Relaxed structures from a DFT study of Ni on Ge's site at the 90° Shockley partial in Ge (Fd-3m)

They can include metastable forms and reference structures, such as a clean host or a free molecule. Learned potentials proposed many of the starting structures, and made any amorphous part.

The defect in the dipole's cell (Ge575Ni, charge -1, net moment 1 μB), relaxed in r2SCAN:
576
Lattice="19.6782 -19.7375 0.0104 21.9969 19.7375 -0.0297 0 0 16.0607" pbc="T T T"
Ge 20.495 -16.855 0.013
Ge 22.777 -16.015 0.013
Ge 15.716 -13.589 0.008
Ge 22.692 -13.556 0.009
Ge 18.035 -12.749 0.011
Ge 24.971 -12.686 0.007
Ge 11.004 -10.314 0.014
Ge 18.015 -10.279 0.008
Ge 24.952 -10.241 0.003
Ge 20.339 -9.452 0.006
Ge 20.38 -6.988 0.007
Ge 27.287 -6.972 -0.004
Ge 15.732 -6.164 0.001
Ge 22.706 -6.159 0.002
Ge 29.594 -6.161 0.019
Ge 8.613 -6.147 0.008
Ge 15.838 -3.692 0.002
Ge 22.823 -3.698 0.002
Ge 29.668 -3.707 0.027
Ge 3.826 -2.876 0.019
Ge 18.213 -2.881 0.001
Ge 25.158 -2.868 -0.008
Ge 18.53 -0.427 0.008
Ge 1.121 0.415 0.03
Ge 20.867 0.416 -0.011
Ge 35.481 2.774 -0.012
Ge 7.669 2.921 -0.005
Ge 21.155 2.869 0.001
Ge 14.356 3.021 0.016
Ge 30.618 3.55 -0.003
Ge 23.502 3.7 -0.001
Ge 37.785 3.678 -0.009
Ge 16.659 3.765 0.003
Ge 30.643 6.063 0.009
Ge 16.719 6.202 0.005
Ge 23.61 6.162 -0.002
Ge 32.986 6.912 -0.014
Ge 19.026 7.005 -0.002
Ge 25.952 6.972 -0.001
Ge 25.981 9.442 -0.003
Ge 12.156 9.467 -0.015
Ge 19.047 9.453 0
Ge 14.456 10.263 0.02
Ge 21.35 10.282 -0.008
Ge 28.316 10.257 0.007
Ge 21.313 12.739 -0.01
Ge 28.289 12.737 -0.006
Ge 16.721 13.505 -0.014
Ge 23.618 13.565 -0.012
Ge 23.52 16.026 -0.015
Ge 18.889 16.835 -0.019
Ge 31.955 -2.852 0.136
Ge 3.488 -0.412 0.082
Ge 7.947 0.451 0.072
Ge 14.43 12.698 0.05
Ge 13.925 0.642 0.274
Ge 32.607 -0.456 0.657
Ge 11.604 0.65 1.305
Ge 34.83 -0.63 1.791
Ge 11.039 3.004 1.841
Ge 12.198 -6.088 1.942
Ge 12.236 -3.58 1.875
Ge 24.355 0.407 1.938
Ge 8.713 7.075 1.937
Ge 17.028 -16.862 2.014
Ge 19.324 -16.02 2.021
Ge 19.225 -13.562 2.015
Ge 26.121 -13.521 1.998
Ge 14.494 -12.807 2.016
Ge 21.528 -12.733 2.013
Ge 14.498 -10.308 2.009
Ge 21.501 -10.274 2.01
Ge 28.379 -10.239 1.982
Ge 16.837 -9.468 2.018
Ge 30.692 -9.482 2.001
Ge 9.837 -9.445 2.022
Ge 23.805 -9.435 2.012
Ge 30.692 -7.061 2.007
Ge 16.878 -6.987 2.021
Ge 23.84 -6.983 2.01
Ge 9.844 -6.933 2.011
Ge 19.224 -6.171 2.016
Ge 26.151 -6.16 2.003
Ge 5.032 -3.687 2.032
Ge 19.337 -3.702 2.019
Ge 26.254 -3.706 2.004
Ge 35.239 -3.022 2.023
Ge 21.688 -2.874 2.007
Ge 28.566 -2.899 2.035
Ge 7.355 -2.826 2.042
Ge 14.681 -2.818 1.987
Ge 21.98 -0.419 1.99
Ge 28.844 -0.438 1.965
Ge 17.495 0.422 2.038
Ge 39.339 0.41 1.968
Ge 4.258 2.889 2.014
Ge 17.718 2.88 2.014
Ge 24.655 2.862 1.998
Ge 34.15 3.505 1.992
Ge 27.045 3.645 1.994
Ge 20.041 3.703 2.01
Ge 6.503 3.772 1.98
Ge 13.269 3.9 1.997
Ge 34.151 6.031 1.99
Ge 27.125 6.126 1.998
Ge 20.145 6.16 2.006
Ge 13.295 6.307 2.009
Ge 29.489 6.912 2.031
Ge 15.606 7.037 2.012
Ge 22.465 6.993 2.003
Ge 29.505 9.42 2.012
Ge 15.609 9.465 2.022
Ge 22.499 9.456 2.003
Ge 17.904 10.277 2.008
Ge 24.82 10.281 2
Ge 17.865 12.72 2.006
Ge 24.794 12.748 1.999
Ge 20.15 13.557 1.999
Ge 27.115 13.581 2.001
Ge 20.048 16.008 1.989
Ge 22.326 16.849 1.989
Ge 21.997 19.31 1.992
Ge 32.972 -6.244 2.087
Ge 32.957 -3.81 2.135
Ge 15.18 -0.385 2.084
Ge 4.664 0.437 2.088
Ge 31.685 2.752 2.098
Ge 7.079 -0.354 2.196
Ge 31.146 0.328 2.437
Ge 11.742 -0.356 3.609
Ge 11.132 -2.766 3.91
Ge 38.196 -0.436 3.95
Ge 27.682 0.379 3.94
Ge 35.802 0.356 3.851
Ge 9.882 3.858 3.862
Ge 9.869 6.282 3.921
Ge 20.502 -16.851 4.028
Ge 22.782 -16.01 4.031
Ge 15.722 -13.587 4.019
Ge 22.684 -13.558 4.022
Ge 18.042 -12.752 4.022
Ge 24.972 -12.725 4.016
Ge 11.005 -10.31 4.026
Ge 18.02 -10.285 4.02
Ge 24.938 -10.281 4.015
Ge 20.342 -9.46 4.019
Ge 27.231 -9.459 3.998
Ge 13.333 -9.434 4.008
Ge 20.381 -6.997 4.018
Ge 27.24 -7.031 4.009
Ge 13.353 -6.928 3.985
Ge 29.549 -6.295 4.011
Ge 22.701 -6.163 4.016
Ge 8.683 -6.058 4.03
Ge 15.716 -6.133 4.026
Ge 29.579 -3.889 4.023
Ge 36.344 -3.783 4.048
Ge 22.812 -3.706 4.012
Ge 15.794 -3.65 4.034
Ge 8.67 -3.534 4.023
Ge 3.798 -2.885 4.029
Ge 18.191 -2.864 4.029
Ge 25.135 -2.88 4.007
Ge 3.465 -0.421 4.034
Ge 25.365 -0.423 3.987
Ge 1.134 0.423 4.006
Ge 20.879 0.415 4.033
Ge 28.163 2.815 4.037
Ge 35.482 2.823 3.976
Ge 14.291 2.91 3.981
Ge 21.163 2.87 4.015
Ge 7.616 3.019 4.014
Ge 16.605 3.71 4.017
Ge 23.51 3.699 4.004
Ge 37.802 3.682 3.987
Ge 16.697 6.165 4.017
Ge 23.619 6.167 4.006
Ge 32.995 6.916 4.007
Ge 19.008 6.98 4.012
Ge 25.963 6.982 4.001
Ge 12.157 7.077 4.014
Ge 19.037 9.431 4.01
Ge 12.152 9.496 4.02
Ge 25.999 9.462 4.003
Ge 14.464 10.256 4.033
Ge 21.339 10.27 4.01
Ge 28.339 10.296 4.009
Ge 21.305 12.728 4.006
Ge 28.336 12.794 4.003
Ge 16.725 13.516 4.028
Ge 23.607 13.556 4.003
Ge 23.501 16.014 3.997
Ge 18.906 16.847 4.002
Ge 18.506 -0.411 4.085
Ge 14.037 0.446 4.064
Ge 30.607 3.572 4.139
Ge 30.639 6.078 4.077
Ge 14.447 12.681 4.06
Ge 31.809 -2.992 4.175
Ge 8.044 0.63 4.301
Ge 31.233 -0.647 4.735
Ge 10.356 0.641 5.342
Ge 28.919 -0.638 5.767
Ge 10.918 2.984 5.87
Ge 17.01 -16.864 6.034
Ge 19.313 -16.029 6.037
Ge 19.218 -13.569 6.035
Ge 26.117 -13.508 6.039
Ge 14.549 -12.747 6.027
Ge 21.523 -12.742 6.033
Ge 14.525 -10.267 6.014
Ge 21.491 -10.284 6.031
Ge 28.384 -10.254 6
Ge 23.794 -9.455 6.022
Ge 30.684 -9.456 6.036
Ge 9.837 -9.447 6.036
Ge 16.859 -9.449 6.026
Ge 16.894 -6.979 6.023
Ge 23.82 -7.007 6.025
Ge 30.682 -7.035 6.043
Ge 9.845 -6.94 6.034
Ge 19.236 -6.167 6.025
Ge 26.125 -6.201 6.017
Ge 12.194 -6.093 6.01
Ge 26.189 -3.764 6.021
Ge 5.013 -3.707 6.027
Ge 19.35 -3.705 6.024
Ge 12.224 -3.589 5.985
Ge 28.491 -3.018 6.007
Ge 21.698 -2.873 6.023
Ge 35.177 -2.924 6.026
Ge 7.316 -2.822 6.02
Ge 34.91 -0.452 5.955
Ge 21.991 -0.42 6.034
Ge 24.323 0.424 6.013
Ge 39.36 0.411 5.954
Ge 4.261 2.9 6.029
Ge 17.704 2.874 6.029
Ge 24.633 2.878 6.021
Ge 13.229 3.745 5.998
Ge 20.035 3.695 6.021
Ge 27.005 3.688 6.018
Ge 34.313 3.66 6.024
Ge 6.512 3.794 6.043
Ge 34.225 6.136 6.013
Ge 13.264 6.192 6.006
Ge 20.142 6.157 6.02
Ge 27.107 6.158 6.019
Ge 15.572 6.992 6.024
Ge 22.466 6.983 6.016
Ge 29.46 6.969 6.045
Ge 8.727 7.05 5.956
Ge 15.593 9.432 6.037
Ge 22.497 9.446 6.015
Ge 29.494 9.456 6.025
Ge 17.898 10.242 6.02
Ge 24.819 10.268 6.013
Ge 17.874 12.683 6.017
Ge 24.787 12.736 6.009
Ge 20.151 13.555 6.013
Ge 27.106 13.563 6.01
Ge 20.063 16.013 6.009
Ge 22.342 16.852 6.009
Ge 22.041 19.32 5.989
Ge 32.983 -6.265 6.081
Ge 32.959 -3.845 6.13
Ge 14.638 -2.816 6.068
Ge 6.796 -0.383 6.13
Ge 4.488 0.432 6.069
Ge 17.329 0.428 6.098
Ge 31.987 2.8 6.129
Ge 14.9 -0.347 6.204
Ge 32.632 0.388 6.418
Ge 10.226 -0.389 7.621
Ge 10.853 -2.803 7.916
Ge 27.937 0.352 7.856
Ge 36.034 0.375 7.942
Ge 9.885 3.845 7.912
Ge 20.494 -16.856 8.049
Ge 22.777 -16.017 8.046
Ge 15.728 -13.57 8.044
Ge 22.689 -13.559 8.041
Ge 18.046 -12.74 8.045
Ge 24.968 -12.691 8.038
Ge 11.007 -10.302 8.046
Ge 18.02 -10.272 8.041
Ge 24.947 -10.248 8.034
Ge 13.344 -9.458 8.025
Ge 20.342 -9.45 8.039
Ge 27.248 -9.428 8.009
Ge 13.38 -6.969 8.001
Ge 20.379 -6.986 8.039
Ge 27.274 -6.987 8.025
Ge 15.735 -6.16 8.034
Ge 22.704 -6.16 8.035
Ge 29.581 -6.185 8.047
Ge 8.613 -6.146 8.039
Ge 36.331 -3.799 8.006
Ge 8.529 -3.668 8.028
Ge 15.841 -3.69 8.034
Ge 22.814 -3.698 8.037
Ge 18.215 -2.879 8.035
Ge 25.146 -2.872 8.027
Ge 18.534 -0.426 8.044
Ge 25.521 -0.425 7.96
Ge 38.338 -0.436 7.991
Ge 20.873 0.415 8.028
Ge 28.205 2.82 7.984
Ge 35.514 2.815 8.039
Ge 7.668 2.921 8.026
Ge 21.153 2.869 8.032
Ge 14.355 3.021 8.047
Ge 23.498 3.7 8.031
Ge 37.818 3.7 8.029
Ge 16.658 3.766 8.033
Ge 30.643 6.096 8.033
Ge 16.718 6.204 8.035
Ge 23.608 6.163 8.028
Ge 9.861 6.267 7.966
Ge 32.997 6.93 8.02
Ge 12.16 7.042 8.009
Ge 19.026 7.003 8.029
Ge 25.949 6.976 8.029
Ge 19.048 9.45 8.031
Ge 25.98 9.445 8.026
Ge 12.157 9.465 8.017
Ge 14.46 10.252 8.047
Ge 21.35 10.282 8.024
Ge 28.314 10.263 8.037
Ge 21.314 12.739 8.022
Ge 28.288 12.741 8.024
Ge 16.726 13.504 8.012
Ge 23.618 13.566 8.02
Ge 23.521 16.027 8.02
Ge 18.9 16.834 8.012
Ge 29.62 -3.74 8.053
Ge 3.827 -2.875 8.053
Ge 3.487 -0.411 8.119
Ge 1.117 0.415 8.074
Ge 7.946 0.451 8.102
Ge 30.618 3.597 8.055
Ge 14.44 12.682 8.076
Ge 31.935 -2.991 8.173
Ge 13.926 0.642 8.306
Ge 32.504 -0.647 8.674
Ge 11.604 0.65 9.335
Ge 34.787 -0.635 9.772
Ge 12.236 -3.58 9.906
Ge 11.039 3.003 9.872
Ge 26.121 -13.522 10.03
Ge 21.528 -12.733 10.047
Ge 14.499 -10.306 10.042
Ge 21.501 -10.274 10.043
Ge 28.377 -10.241 10.013
Ge 30.689 -9.484 10.034
Ge 23.805 -9.435 10.044
Ge 30.688 -7.062 10.042
Ge 23.841 -6.982 10.042
Ge 9.844 -6.932 10.043
Ge 19.225 -6.17 10.05
Ge 26.152 -6.159 10.034
Ge 12.199 -6.087 9.975
Ge 26.253 -3.706 10.036
Ge 35.231 -3.026 10.03
Ge 21.691 -2.873 10.045
Ge 14.681 -2.818 10.019
Ge 21.993 -0.418 10.033
Ge 28.813 -0.437 9.985
Ge 24.374 0.407 9.989
Ge 39.33 0.407 10.042
Ge 4.259 2.889 10.046
Ge 17.718 2.882 10.046
Ge 24.66 2.863 10.024
Ge 34.157 3.514 10.038
Ge 27.048 3.648 10.02
Ge 20.041 3.703 10.042
Ge 6.503 3.772 10.011
Ge 13.268 3.9 10.028
Ge 34.152 6.038 10.026
Ge 27.125 6.129 10.024
Ge 20.145 6.16 10.038
Ge 13.296 6.306 10.04
Ge 15.606 7.036 10.044
Ge 22.465 6.993 10.035
Ge 8.713 7.073 9.969
Ge 29.504 9.425 10.041
Ge 22.499 9.455 10.034
Ge 17.904 10.277 10.037
Ge 24.82 10.28 10.032
Ge 17.865 12.72 10.036
Ge 24.794 12.747 10.031
Ge 20.15 13.556 10.031
Ge 27.115 13.581 10.033
Ge 20.047 16.008 10.026
Ge 22.326 16.848 10.026
Ge 21.993 19.309 10.044
Ge 17.028 -16.864 10.061
Ge 19.324 -16.021 10.058
Ge 19.224 -13.563 10.051
Ge 14.495 -12.805 10.051
Ge 16.838 -9.467 10.051
Ge 9.838 -9.444 10.057
Ge 16.879 -6.986 10.054
Ge 32.981 -6.289 10.12
Ge 5.033 -3.687 10.065
Ge 19.339 -3.701 10.054
Ge 28.566 -2.897 10.069
Ge 7.356 -2.826 10.074
Ge 15.18 -0.385 10.116
Ge 4.667 0.437 10.121
Ge 17.496 0.423 10.071
Ge 31.685 2.786 10.133
Ge 29.488 6.92 10.063
Ge 15.61 9.464 10.055
Ge 32.972 -3.871 10.177
Ge 7.082 -0.354 10.228
Ge 31.107 0.37 10.358
Ge 11.741 -0.356 11.639
Ge 11.131 -2.766 11.941
Ge 35.652 0.294 11.946
Ge 9.883 3.857 11.893
Ge 24.977 -12.718 12.048
Ge 24.947 -10.27 12.046
Ge 13.33 -9.44 12.041
Ge 27.241 -9.443 12.029
Ge 27.258 -7.008 12.04
Ge 13.351 -6.932 12.017
Ge 29.568 -6.257 12.045
Ge 22.706 -6.161 12.049
Ge 22.823 -3.703 12.048
Ge 25.15 -2.875 12.044
Ge 25.418 -0.422 12.034
Ge 38.113 -0.446 11.996
Ge 1.141 0.424 12.044
Ge 27.754 0.385 12.014
Ge 35.445 2.778 12.032
Ge 14.292 2.91 12.012
Ge 21.167 2.87 12.045
Ge 7.617 3.019 12.045
Ge 16.605 3.712 12.049
Ge 23.516 3.697 12.035
Ge 37.771 3.656 12.024
Ge 23.622 6.165 12.036
Ge 9.869 6.282 11.952
Ge 32.987 6.904 12.045
Ge 19.008 6.982 12.043
Ge 25.967 6.979 12.032
Ge 12.157 7.076 12.045
Ge 19.036 9.434 12.041
Ge 26.001 9.459 12.034
Ge 21.339 10.27 12.042
Ge 28.34 10.292 12.042
Ge 21.304 12.727 12.038
Ge 28.337 12.79 12.035
Ge 23.607 13.554 12.035
Ge 23.5 16.011 12.031
Ge 18.893 16.847 12.033
Ge 20.505 -16.85 12.063
Ge 22.784 -16.006 12.063
Ge 15.706 -13.608 12.055
Ge 22.688 -13.554 12.054
Ge 18.029 -12.763 12.056
Ge 11.003 -10.319 12.059
Ge 18.015 -10.293 12.053
Ge 20.339 -9.462 12.051
Ge 20.383 -6.998 12.051
Ge 8.683 -6.059 12.061
Ge 15.714 -6.135 12.058
Ge 29.623 -3.836 12.059
Ge 36.331 -3.781 12.072
Ge 15.793 -3.651 12.066
Ge 8.67 -3.535 12.054
Ge 3.797 -2.886 12.062
Ge 18.189 -2.865 12.061
Ge 3.47 -0.422 12.067
Ge 18.508 -0.41 12.118
Ge 14.036 0.447 12.095
Ge 20.883 0.415 12.068
Ge 28.178 2.83 12.057
Ge 30.635 6.066 12.099
Ge 16.697 6.166 12.05
Ge 12.151 9.496 12.051
Ge 14.464 10.25 12.071
Ge 14.446 12.673 12.106
Ge 16.719 13.518 12.053
Ge 31.866 -2.946 12.18
Ge 30.61 3.563 12.208
Ge 8.048 0.63 12.331
Ge 31.528 -0.499 12.637
Ge 10.358 0.642 13.373
Ge 29.117 -0.571 13.818
Ge 10.919 2.984 13.901
Ge 14.508 -10.299 14.045
Ge 28.383 -10.251 14.031
Ge 26.148 -6.172 14.049
Ge 12.192 -6.096 14.04
Ge 12.223 -3.59 14.015
Ge 28.555 -2.949 14.046
Ge 7.317 -2.822 14.05
Ge 34.602 -0.52 14.031
Ge 24.343 0.42 14.047
Ge 39.336 0.4 13.973
Ge 13.229 3.746 14.029
Ge 27.013 3.681 14.049
Ge 34.181 6.054 14.046
Ge 13.264 6.192 14.037
Ge 20.143 6.158 14.05
Ge 22.468 6.983 14.046
Ge 8.727 7.052 13.987
Ge 22.498 9.446 14.046
Ge 24.821 10.265 14.044
Ge 17.868 12.688 14.047
Ge 24.788 12.733 14.04
Ge 20.147 13.555 14.044
Ge 27.107 13.561 14.041
Ge 20.052 16.011 14.04
Ge 22.333 16.851 14.038
Ge 22.027 19.318 14.012
Ge 16.999 -16.874 14.064
Ge 19.304 -16.033 14.067
Ge 19.216 -13.571 14.065
Ge 26.119 -13.506 14.069
Ge 14.508 -12.791 14.059
Ge 21.522 -12.74 14.063
Ge 21.496 -10.28 14.061
Ge 9.836 -9.453 14.067
Ge 16.844 -9.467 14.056
Ge 30.68 -9.453 14.065
Ge 23.802 -9.444 14.053
Ge 16.887 -6.991 14.053
Ge 23.838 -6.992 14.056
Ge 30.678 -7.03 14.076
Ge 9.843 -6.945 14.064
Ge 32.969 -6.252 14.116
Ge 19.231 -6.173 14.055
Ge 5.014 -3.709 14.058
Ge 19.349 -3.709 14.054
Ge 26.242 -3.727 14.052
Ge 21.699 -2.874 14.054
Ge 35.176 -2.934 14.06
Ge 14.636 -2.817 14.098
Ge 22.003 -0.422 14.064
Ge 4.496 0.433 14.098
Ge 17.325 0.428 14.127
Ge 31.881 2.517 14.147
Ge 4.264 2.901 14.059
Ge 17.705 2.874 14.059
Ge 24.641 2.875 14.051
Ge 34.197 3.541 14.059
Ge 20.038 3.696 14.05
Ge 6.515 3.795 14.073
Ge 27.11 6.151 14.05
Ge 15.572 6.992 14.058
Ge 29.467 6.953 14.079
Ge 15.592 9.433 14.074
Ge 29.496 9.443 14.057
Ge 17.895 10.247 14.05
Ge 32.949 -3.828 14.173
Ge 6.8 -0.383 14.159
Ge 14.897 -0.347 14.234
Ni 32.461 0.278 14.524
Ge 10.227 -0.389 15.652
Ge 10.853 -2.803 15.947
Ge 35.954 0.33 15.919
Ge 27.983 0.354 15.885
Ge 9.885 3.845 15.942
Ge 27.254 -9.416 16.039
Ge 13.377 -6.974 16.03
Ge 36.321 -3.802 16.046
Ge 25.55 -0.425 15.992
Ge 38.29 -0.44 15.994
Ge 28.206 2.822 16.027
Ge 9.862 6.269 15.996
Ge 12.16 7.043 16.038
Ge 13.339 -9.467 16.053
Ge 8.529 -3.668 16.058
